Relaxed structures from a DFT study of the gas-phase ligand exchange PtF6 + Al(CH3)3 → Pt(CH3)F5 + Al(CH3)2F

They can include metastable forms and fragments. Learned potentials proposed many of the starting structures.

A free molecule (1 C, 5 F, 3 H and 1 Pt atoms, triplet), relaxed in ωB97X-D3(BJ):
10
pbc="F F F"
Pt 0.302 -0.337 0.575
C -0.619 0.703 -0.954
H 0.161 1.356 -1.357
H -0.983 -0.059 -1.649
H -1.413 1.221 -0.398
F 1.431 -1.652 1.531
F -0.885 -1.736 0.23
F 1.396 -0.854 -0.847
F -0.815 0.256 1.919
F 1.425 1.102 0.949

The products' complex (1 Al, 3 C, 6 F, 9 H and 1 Pt atoms, triplet), relaxed in ωB97X-D3(BJ):
20
pbc="F F F"
Pt 1.225 -1.735 -0.642
F 2.914 -2.275 -1.163
F 1.761 -0.231 0.596
F 0.044 -0.08 2.735
F -0.531 -0.915 -0.032
F 0.554 -3.066 -1.786
F 0.898 -2.715 1.016
Al 0.086 0.36 1.14
C 0.985 -0.363 -2.139
H 1.156 0.635 -1.72
H 1.769 -0.673 -2.845
H -0.024 -0.507 -2.54
C -0.058 2.16 0.431
H -0.554 2.84 1.142
H -0.636 2.192 -0.507
H 0.943 2.577 0.223
C -2.558 0.452 1.505
H -2.889 0.744 0.505
H -2.573 -0.604 1.787
H -2.514 1.206 2.294

The reactants' complex (1 Al, 3 C, 6 F, 9 H and 1 Pt atoms, triplet), relaxed in ωB97X-D3(BJ):
20
pbc="F F F"
Pt 2.17 -0.392 -0.985
F 3.668 -1.383 -0.492
F 2.83 1.137 -0.017
F 0.917 -0.87 0.701
F 0.299 0.641 -1.279
F 3.04 0.175 -2.532
F 1.435 -1.909 -1.919
Al -0.453 0.065 0.178
C 0.338 2.01 1.396
H 1.353 1.815 1.016
H -0.258 2.8 0.928
H 0.085 1.734 2.424
C -1.391 -1.826 -0.952
H -1.726 -2.431 -0.104
H -0.403 -2.024 -1.398
H -2.166 -1.355 -1.565
C -2.184 0.398 1.013
H -2.1 0.179 2.09
H -2.466 1.456 0.9
H -2.989 -0.223 0.596
